Relaxed crystal structures

InGeS3 (P-31m), relaxed in r2SCAN+rVV10:
{"group": "P-31m", "cell": {"a": 6.298, "c": 6.548}, "sites": [["In", "2c", "1/3", "2/3", 0], ["Ge", "2e", 0, 0, 0.1782], ["S", "6k", 0.3433, 0, 0.2581]]}
